Relaxed crystal structures

CdF2·2H2O (C2/m), relaxed in r2SCAN+D4:
{"group": "C2/m", "cell": {"a": 6.538, "b": 8.021, "c": 3.428, "beta": 103.6}, "sites": [["Cd", "2a", 0, 0, 0], ["O", "4g", 0, 0.2774, 0], ["H", "8j", 0.1011, 0.3495, 0.1792], ["F", "4i", 0.2319, 0, 0.5975]]}

Hg(OH)F (P212121), relaxed in r2SCAN+D4:
{"group": "P2_12_12_1", "cell": {"a": 4.93, "b": 5.916, "c": 6.906}, "sites": [["Hg", "4a", 0.2544, 0.006, 0.141], ["O", "4a", 0.5345, 0.3998, 0.1089], ["F", "4a", 0.0946, 0.6089, 0.1087], ["H", "4a", 0.359, 0.4885, 0.1055]]}

MoO3·H2O (P-1), relaxed in r2SCAN+D4:
{"group": "P-1", "cell": {"a": 7.472, "b": 3.679, "c": 6.613, "alpha": 108.88, "beta": 113.58, "gamma": 92.8}, "sites": [["Mo", "2i", 0.7922, 0.2022, 0.9549], ["O", "2i", 0.1299, 0.2997, 0.0615], ["O", "2i", 0.5401, 0.0995, 0.7959], ["O", "2i", 0.8294, 0.3641, 0.2426], ["O", "2i", 0.8047, -0.0102, 0.5946], ["H", "2i", 0.6864, 0.9763, 0.4542], ["H", "2i", 0.8619, 0.7692, 0.5392]]}

Ge(OH)F (P212121), relaxed in r2SCAN+D4:
{"group": "P2_12_12_1", "cell": {"a": 4.738, "b": 4.749, "c": 8.967}, "sites": [["Ge", "4a", 0.2567, -0.1117, 0.1751], ["O", "4a", 0.4914, 0.5528, 0.1749], ["F", "4a", 0.477, 0.0614, 1.0313], ["H", "4a", 0.454, 0.4187, 0.0946]]}

HAsO2 (P21), relaxed in r2SCAN+D4:
{"group": "P2_1", "cell": {"a": 4.602, "b": 4.438, "c": 5.221, "beta": 112.27}, "sites": [["As", "2a", 0.2463, 0, 0.1584], ["O", "2a", 0.1296, 0.3858, 0.1007], ["O", "2a", 0.1569, 0.9452, 0.4615], ["H", "2a", 0.035, 0.1178, 0.4871]]}

SbO(OH) (P21), relaxed in r2SCAN+D4:
{"group": "P2_1", "cell": {"a": 4.924, "b": 4.121, "c": 5.486, "beta": 111.83}, "sites": [["Sb", "2a", 0.2761, 0, 0.1611], ["O", "2a", 0.1308, 0.498, 0.1139], ["O", "2a", 0.1749, 0.9915, 0.4795], ["H", "2a", 0.058, 0.182, 0.49]]}

HgF·H2O (Cmmm), relaxed in r2SCAN+D4:
{"group": "Cmmm", "cell": {"a": 9.769, "b": 6.246, "c": 4.342}, "sites": [["Hg", "4i", 0, 0.2974, 0], ["F", "4g", 0.1367, 0, 0], ["O", "4h", 0.3102, 0, 0.5], ["H", "8o", 0.2487, 0, 0.3236]]}

Hg2(HF2)F·2H2O (Cmmm), relaxed in r2SCAN+D4:
{"group": "Cmmm", "cell": {"a": 5.656, "b": 9.253, "c": 6.663}, "sites": [["Hg", "4k", 0, 0, 0.3132], ["F", "2a", 0, 0, 0], ["H", "2b", 0.5, 0, 0], ["F", "4l", 0, 0.5, 0.1714], ["O", "4j", 0, 0.315, 0.5], ["H", "8n", 0, 0.3774, 0.3834]]}

LiOH·H2O (C2/m), relaxed in r2SCAN+D4:
{"group": "C2/m", "cell": {"a": 7.288, "b": 8.207, "c": 3.141, "beta": 109.57}, "sites": [["Li", "4h", 0, 0.3474, 0.5], ["O", "4i", 0.2847, 0, 0.3987], ["O", "4g", 0, 0.2067, 0], ["H", "4i", 0.2616, 0, 0.6843], ["H", "8j", 0.1126, 0.1315, 0.1434]]}

GeF2·H2O (P21), relaxed in r2SCAN+D4:
{"group": "P2_1", "cell": {"a": 5.337, "b": 4.311, "c": 5.915, "beta": 97.95}, "sites": [["Ge", "2a", 0.7705, 0.25, 0.6619], ["F", "2a", 0.8142, 0.6568, 0.7475], ["F", "2a", 0.1169, 0.186, 0.7618], ["O", "2a", 0.6956, 0.1883, -0.0123], ["H", "2a", 0.7702, 0.3582, 0.0858], ["H", "2a", 0.7554, -0.0078, 0.0604]]}

HAsO2 (Pc), relaxed in r2SCAN+D4:
{"group": "Pc", "cell": {"a": 4.862, "b": 5.291, "c": 4.543, "beta": 118.19}, "sites": [["As", "2a", 0.175, 0.2015, 0.058], ["O", "2a", 0.095, 0.1146, 0.3897], ["O", "2a", 0.7944, 0.3401, 0.835], ["H", "2a", 0.7836, 0.4483, 0.654]]}

HAsO2 (Pc), relaxed in r2SCAN:
{"group": "Pc", "cell": {"a": 5.03, "b": 5.325, "c": 4.568, "beta": 118.26}, "sites": [["As", "2a", 0.172, 0.2009, 0.057], ["O", "2a", 0.0973, 0.1131, 0.3883], ["O", "2a", 0.8035, 0.3385, 0.8361], ["H", "2a", 0.7924, 0.4463, 0.6561]]}

HAsO2 (Pna21), relaxed in r2SCAN+D4:
{"group": "Pna2_1", "cell": {"a": 8.813, "b": 5.126, "c": 4.471}, "sites": [["As", "4a", 0.1185, 0.0778, 0], ["O", "4a", 0.0651, 0.0488, 0.3837], ["O", "4a", 0.0752, 0.4172, 0.9559], ["H", "4a", 0.0151, 0.4785, 0.1292]]}

HAsO2 (Pca21), relaxed in r2SCAN+D4:
{"group": "Pca2_1", "cell": {"a": 9.554, "b": 5.056, "c": 4.522}, "sites": [["As", "4a", 0.1365, 0.396, 0.97], ["O", "4a", 0.1854, 0.3519, 0.3508], ["O", "4a", 0.074, 0.0661, 0.9148], ["H", "4a", 0.0201, 0.0105, 0.0912]]}

HAsO2 (Pc), relaxed in r2SCAN+D4:
{"group": "Pc", "cell": {"a": 4.675, "b": 5.361, "c": 4.714, "beta": 119.04}, "sites": [["As", "2a", 0.175, 0.1918, 0.058], ["O", "2a", 0.0594, 0.1023, 0.3551], ["O", "2a", 0.7956, 0.3489, 0.8022], ["H", "2a", 0.7699, 0.4761, -0.0619]]}

HAsO2 (Pca21), relaxed in r2SCAN+D4:
{"group": "Pca2_1", "cell": {"a": 9.678, "b": 5.014, "c": 4.478}, "sites": [["As", "4a", 0.1365, 0.3942, 0.97], ["O", "4a", 0.1854, 0.3603, 0.3529], ["O", "4a", 0.0796, 1.0553, 0.9495], ["H", "4a", 0.0237, 1.0269, 0.7681]]}

HAsO2 (P21), relaxed in r2SCAN+D4:
{"group": "P2_1", "cell": {"a": 5.036, "b": 4.503, "c": 5.956, "beta": 125.25}, "sites": [["As", "2a", 0.1997, 0, 0.2207], ["O", "2a", 0.1132, 0.3816, 0.127], ["O", "2a", 0.9621, 0.9897, 0.3561], ["H", "2a", 1.0016, 0.8062, 0.4624]]}

HAsO2 (P21/c), relaxed in r2SCAN+D4:
{"group": "P2_1/c", "cell": {"a": 8.643, "b": 4.98, "c": 4.549, "beta": 92.2}, "sites": [["As", "4e", 0.31, 0.4711, 0.2803], ["O", "4e", 0.2998, 0.374, 0.902], ["O", "4e", 0.1118, 0.5665, 0.2731], ["H", "4e", 0.0908, 0.6877, 0.4365]]}
